Relaxed structures from a DFT study of these cases:
- N on O's site with added H near the interface of amorphous Al2O3 on bixbyite In2O3(001)
- N on O's site near the interface of amorphous Al2O3 on bixbyite In2O3(001)

They can include metastable forms and reference structures, such as a clean host or a free molecule. Learned potentials proposed many of the starting structures, and made any amorphous part.

A periodic cell (Al44HIn48NO137), relaxed in HSE06:
231
Lattice="10.1571 0 0 0 10.1571 0 0 0 26.5713" pbc="T T T"
O 6.441 3.996 0.172
O 1.948 4.496 0.255
O 3.874 9.493 0.357
In 2.681 7.785 0.949
In 7.873 2.694 1.116
In 0.088 4.96 1.078
In 7.614 7.765 1.142
In 0.214 9.843 1.073
In 5.292 0.582 1.246
In 2.712 2.797 1.243
In 5.356 5.441 1.269
O 9.315 1.248 2.096
O 1.198 6.437 2.139
O 6.317 9.102 2.126
O 4.191 4.054 2.249
O 4.01 6.802 2.326
O 1.717 9.175 2.411
O 3.663 1.35 2.545
O 8.745 4.141 2.47
O 6.799 6.353 2.518
O 9.078 8.671 2.471
O 6.5 1.737 2.626
O 1.38 3.641 2.691
In 7.828 0.131 3.324
In 2.657 5.257 3.321
In 0.485 7.766 3.648
In 9.98 2.68 3.679
In 5.526 7.779 3.662
In 4.918 2.683 3.765
In 2.669 0.158 3.99
In 7.799 5.235 4.048
O 1.352 1.707 4.833
O 6.443 3.692 4.817
O 9.111 6.817 4.801
O 4.008 8.725 4.755
O 6.791 9.2 4.849
O 8.755 1.276 4.859
O 3.683 4.163 4.933
O 1.729 6.363 4.878
O 9.193 4.041 5.238
O 6.332 6.454 5.216
O 1.257 9.117 5.201
O 4.1 1.331 5.256
In 0.156 0.498 6.226
In 2.667 2.716 6.209
In 7.779 2.701 6.214
In 5.238 4.93 6.222
In 0.144 5.593 6.221
In 2.676 7.78 6.21
In 7.756 7.792 6.206
In 5.226 9.976 6.209
O 6.365 1.358 7.165
O 1.198 4.051 7.202
O 4.112 6.431 7.186
O 9.184 9.123 7.172
O 6.777 4.155 7.53
O 3.64 9.202 7.543
O 1.692 1.269 7.595
O 9.102 1.732 7.631
O 8.726 6.373 7.552
O 1.337 6.831 7.64
O 6.404 8.756 7.616
N 3.885 3.54 7.849
In 7.756 0.166 8.396
In 2.656 5.272 8.443
H 3.371 2.954 8.51
In 0.471 2.709 8.763
In 5.633 2.705 8.782
In 4.859 7.798 8.752
In 9.945 7.79 8.762
In 2.662 0.154 9.115
In 7.766 5.26 9.091
O 6.406 6.828 9.834
O 6.793 1.288 9.937
O 9.095 3.669 9.867
O 1.318 8.758 9.896
O 8.716 9.214 9.927
O 3.998 1.706 9.97
O 1.682 4.129 9.996
O 3.622 6.407 9.963
O 6.386 4.077 10.308
O 9.188 6.44 10.326
O 4.081 9.147 10.317
O 1.232 1.367 10.357
In 5.182 0.53 11.334
In 7.779 2.719 11.293
In 0.129 4.883 11.306
In 5.236 5.607 11.273
In 2.677 7.825 11.309
In 7.716 7.796 11.275
In 0.108 10.002 11.304
In 2.66 2.676 11.367
O 4.125 4.04 12.165
O 6.284 9.143 12.227
O 9.165 1.374 12.384
O 1.228 6.43 12.353
O 6.409 1.813 12.633
O 8.751 4.125 12.641
O 6.79 6.37 12.597
O 9.086 8.776 12.628
O 4.023 6.874 12.684
O 1.672 9.194 12.662
O 1.348 3.652 12.762
O 3.612 1.308 12.864
In 7.665 0.132 13.432
In 2.73 5.272 13.385
In 0.382 7.752 13.788
In 4.912 2.732 13.861
In 9.986 2.729 13.922
In 5.514 7.743 13.927
In 7.865 5.313 14.146
In 2.559 0.055 14.289
O 3.818 4.247 14.811
O 8.911 6.985 14.856
O 6.98 8.953 14.876
O 4.165 9.045 14.986
O 1.052 1.401 15.078
O 6.711 3.569 15.087
O 8.67 1.122 15.204
O 5.795 1.244 15.211
O 6.114 6.143 15.247
O 9.333 4.161 15.33
O 2.139 6.272 15.253
O 1.098 8.893 15.435
Al 7.246 2 15.791
Al 7.996 8.066 15.946
Al 4.776 0.13 16.088
Al 10.135 0.168 16.091
O 3.334 1.148 16.255
Al 6.023 4.738 16.253
Al 3.048 4.921 16.283
O 1.594 3.857 16.416
Al 1.913 2.078 16.722
Al 0.049 4.765 16.716
Al 1.663 7.286 16.667
O 9.136 9.054 16.918
O 4.627 4.093 17.121
O 0.101 6.495 17.19
O 7.454 4.874 17.395
O 7.063 7.602 17.36
O 0.635 1.065 17.529
O 7.299 2.058 17.56
O 2.844 6.112 17.64
O 5.571 9.893 17.587
O 1.46 8.487 18.024
O 9.758 3.931 18.313
Al 7.993 3.472 18.411
Al 7.59 6.319 18.402
Al 9.86 8.134 18.356
O 2.451 2.769 18.464
Al 4.168 3.199 18.56
Al 5.855 8.294 18.579
Al 6.507 0.812 18.72
O 4.142 7.988 18.976
Al 0.761 0.7 19.268
Al 1.095 3.584 19.345
Al 2.599 8.706 19.348
O 5.009 1.812 19.381
Al 3.357 6.215 19.394
O 6.212 6.593 19.403
O 8.901 6.951 19.448
O 6.819 9.407 19.598
O 9.741 9.534 19.603
O 6.935 3.905 19.725
O 4.289 4.563 19.656
O 2.458 0.257 19.765
O 7.716 1.442 20.047
O 0.301 2.188 20.16
O 1.882 4.875 20.246
O 2.117 7.321 20.306
Al 5.945 5.312 20.596
Al 8.24 9.832 20.655
Al 3.932 1.016 20.775
Al 6.489 2.568 20.919
O 4.288 6.26 21.215
Al 8.569 6.782 21.252
Al 3.691 4.245 21.414
O 3.101 2.48 21.509
Al 9.259 2.264 21.552
Al 1.67 6.162 21.638
O 5.532 1.231 21.738
O 7.312 5.676 21.733
O 5.45 3.948 21.789
O 7.901 8.371 21.795
O 3.743 9.501 21.78
O 9.183 0.535 22.013
O 10.059 6.119 21.996
O 7.758 2.945 22.111
Al 3.99 7.72 22.192
O 0.146 3.39 22.49
O 2.492 4.676 22.683
Al 1.824 2.862 22.805
O 1.502 0.979 22.948
O 2.408 7.35 22.866
Al 6.946 4.244 23.084
Al 2.946 0.006 23.208
Al 6.945 8.31 23.337
Al 0.015 0.089 23.402
Al 9.972 4.957 23.394
Al 5.735 1.202 23.481
O 5.229 7.739 23.481
O 0.126 8.586 23.96
O 6.906 10.035 23.979
O 4.117 0.93 24.131
O 6.167 2.742 24.174
O 8.443 4.697 24.161
O 6.136 5.397 24.177
O 7.958 7.412 24.438
Al 1.77 7.712 24.543
O 1.647 3.16 24.586
O 0.87 5.879 24.556
O 2.509 9.361 24.661
O 9.498 1.065 24.781
Al 4.837 6.359 24.895
Al 2.326 4.867 25.145
Al 7.507 5.837 25.24
O 4.107 4.595 25.288
Al 7.933 0.361 25.375
Al 9.463 7.798 25.399
O 3.147 6.824 25.463
Al 0.473 2.264 25.577
Al 5.265 3.281 25.58
Al 3.232 0.487 25.755
O 6.034 6.727 26.292
O 0.89 8.089 26.331
O 8.625 9.165 26.317
O 4.217 2.019 26.437
O 1.594 1.185 26.532
O 6.953 1.17 26.525
O 8.8 6.361 26.537
O 9.586 3.231 26.56

A periodic cell (Al44HIn48NO137, charge +4, net moment 2 μB), relaxed in HSE06:
231
Lattice="10.1571 0 0 0 10.1571 0 0 0 26.5713" pbc="T T T"
O 1.587 1.082 0.002
O 9.61 3.17 0.042
O 6.523 3.953 0.205
O 1.988 4.542 0.233
O 3.87 9.438 0.34
In 2.678 7.736 0.838
In 0.085 4.992 0.898
In 7.551 7.732 1.04
In 0.212 9.752 1.006
In 7.878 2.653 1.117
In 5.221 5.37 1.084
In 5.277 0.552 1.217
In 2.737 2.791 1.162
O 9.3 1.148 2.05
O 1.128 6.351 2.139
O 6.295 9.076 2.096
O 4.201 4.034 2.317
O 3.945 6.759 2.251
O 6.697 6.318 2.402
O 1.695 9.092 2.386
O 8.816 4.075 2.547
O 9.029 8.584 2.455
O 3.681 1.306 2.556
O 6.509 1.696 2.65
O 1.483 3.518 2.71
In 2.619 5.217 3.221
In 7.81 0.056 3.256
In 10.033 2.536 3.492
In 5.46 7.748 3.523
In 0.453 7.708 3.572
In 4.934 2.632 3.739
In 7.735 5.279 3.844
In 2.657 0.073 3.9
O 4.003 8.673 4.724
O 8.758 1.232 4.803
O 1.317 1.601 4.79
O 6.557 3.715 4.763
O 9.092 6.661 4.774
O 6.787 9.175 4.831
O 1.764 6.28 4.866
O 3.743 4.038 5.077
O 6.306 6.484 5.124
O 1.228 9.021 5.175
O 4.097 1.286 5.296
O 9.495 3.817 5.456
H 10.134 3.351 6.017
In 2.611 2.598 6.108
In 7.743 2.578 6.093
In 5.305 4.982 6.104
In 2.691 7.711 6.138
In 7.741 7.76 6.136
In 5.223 9.9 6.15
In 0.112 0.405 6.151
In 0.194 5.675 6.221
O 9.146 9.084 7.15
O 6.361 1.329 7.152
O 1.353 4.029 7.217
O 4.07 6.233 7.271
O 1.648 1.239 7.531
O 6.766 4.18 7.468
O 8.722 6.356 7.531
O 3.618 9.088 7.507
O 9.074 1.727 7.615
O 1.308 6.867 7.637
O 6.381 8.715 7.586
In 7.741 0.09 8.39
N 3.835 3.102 8.364
In 2.539 5.39 8.552
In 6.064 2.717 8.748
In 0.466 2.693 8.78
In 4.862 7.798 8.758
In 9.889 7.797 8.773
In 2.504 0.003 8.981
In 7.778 5.312 9.109
O 3.756 2.243 9.264
O 9.077 3.657 9.859
O 6.393 6.844 9.857
O 1.277 8.723 9.896
O 8.711 9.23 9.934
O 6.693 1.205 9.974
O 1.644 4.174 10.014
O 3.602 6.523 9.987
O 4.038 9.401 10.25
O 1.356 1.373 10.319
O 6.412 4.088 10.301
O 9.176 6.452 10.328
In 5.241 5.644 11.325
In 7.724 7.796 11.34
In 0.122 10.03 11.336
In 7.82 2.752 11.375
In 0.102 4.954 11.377
In 2.684 7.909 11.377
In 5.217 0.48 11.478
In 2.544 2.754 11.485
O 4.091 4.068 12.108
O 6.301 9.112 12.274
O 9.2 1.409 12.367
O 1.227 6.505 12.389
O 6.426 1.831 12.628
O 6.796 6.359 12.62
O 9.098 8.797 12.628
O 1.704 9.294 12.62
O 3.638 1.368 12.717
O 8.744 4.168 12.675
O 4.036 6.916 12.69
O 1.302 3.752 12.806
In 7.707 0.137 13.482
In 2.719 5.36 13.455
In 4.939 2.785 13.873
In 0.377 7.802 13.857
In 9.967 2.793 14.005
In 5.499 7.75 14.016
In 7.862 5.346 14.224
In 2.506 0.137 14.33
O 3.797 4.243 14.791
O 8.914 7.014 14.893
O 6.987 8.967 14.891
O 4.159 9.137 14.927
O 1.064 1.551 15.109
O 6.714 3.6 15.08
O 8.667 1.176 15.184
O 5.803 1.28 15.15
O 6.07 6.129 15.277
O 2.216 6.346 15.319
O 0.992 9.124 15.297
O 9.333 4.21 15.391
Al 7.238 2.034 15.802
Al 8.018 8.112 15.975
Al 4.77 0.202 16.059
Al 10.117 0.245 16.11
O 3.327 1.211 16.231
Al 6.057 4.733 16.316
Al 3.126 4.901 16.328
O 1.621 3.926 16.458
Al 1.913 2.145 16.779
Al 0.048 4.753 16.814
Al 1.779 7.137 16.861
O 9.138 9.096 16.933
O 4.649 4.054 17.138
O 0.167 6.477 17.268
O 7.057 7.607 17.345
O 7.502 4.869 17.41
O 7.314 2.1 17.548
O 5.638 9.973 17.506
O 0.629 1.114 17.553
O 3.043 6.114 17.688
O 1.474 8.519 17.948
Al 9.854 8.157 18.347
O 9.797 3.942 18.414
Al 7.5 6.311 18.416
O 2.439 2.824 18.522
Al 8.03 3.46 18.478
Al 5.886 8.414 18.477
Al 4.166 3.224 18.628
Al 6.519 0.863 18.708
O 4.196 8.179 18.91
Al 0.752 0.728 19.3
O 5.983 6.5 19.254
Al 2.603 8.755 19.281
O 5 1.807 19.377
Al 3.817 6.394 19.36
O 8.805 6.984 19.431
Al 1.125 3.587 19.51
O 6.847 9.43 19.549
O 9.765 9.527 19.616
O 6.909 3.922 19.724
O 4.24 4.569 19.739
O 2.446 0.273 19.762
O 7.714 1.471 20.002
O 2.211 7.264 20.116
O 0.302 2.18 20.236
Al 5.926 5.279 20.621
Al 8.239 9.876 20.643
O 1.853 4.723 20.66
Al 3.947 1.012 20.779
Al 6.521 2.566 20.93
O 4.394 6.347 21.206
Al 8.52 6.834 21.239
Al 1.566 6.322 21.439
Al 3.652 4.212 21.529
O 3.107 2.425 21.551
O 5.568 1.213 21.732
Al 9.351 2.291 21.671
O 7.281 5.722 21.703
O 5.468 3.928 21.809
O 7.868 8.417 21.778
O 3.742 9.491 21.775
O 9.168 0.549 22.034
O 10.019 6.177 21.952
O 7.815 2.981 22.092
Al 4.01 7.734 22.206
O 0.25 3.401 22.608
O 2.377 7.29 22.744
O 1.485 0.948 22.985
Al 1.927 2.806 22.957
Al 6.932 4.226 23.071
O 2.857 4.445 23.129
Al 2.936 10.148 23.192
Al 6.934 8.325 23.321
Al 0.003 0.053 23.402
Al 9.967 4.99 23.36
Al 5.717 1.184 23.476
O 5.224 7.75 23.511
O 0.136 8.542 23.93
O 6.883 10.024 23.991
O 4.096 0.915 24.133
O 8.437 4.703 24.123
O 6.185 2.711 24.178
O 6.103 5.362 24.167
O 7.955 7.398 24.396
Al 1.764 7.629 24.445
O 0.887 5.846 24.518
O 2.528 9.276 24.619
O 1.71 3.017 24.739
O 9.487 1.009 24.805
Al 4.873 6.407 24.863
Al 2.441 4.78 25.037
Al 7.503 5.826 25.185
O 3.16 6.774 25.348
Al 9.464 7.762 25.348
Al 7.913 0.33 25.37
Al 0.464 2.171 25.615
Al 5.345 3.224 25.621
O 4.237 4.615 25.639
Al 3.218 0.419 25.728
O 6.064 6.754 26.255
O 0.878 8.026 26.317
O 8.617 9.117 26.296
O 4.241 1.965 26.448
O 6.952 1.131 26.546
O 8.798 6.323 26.488
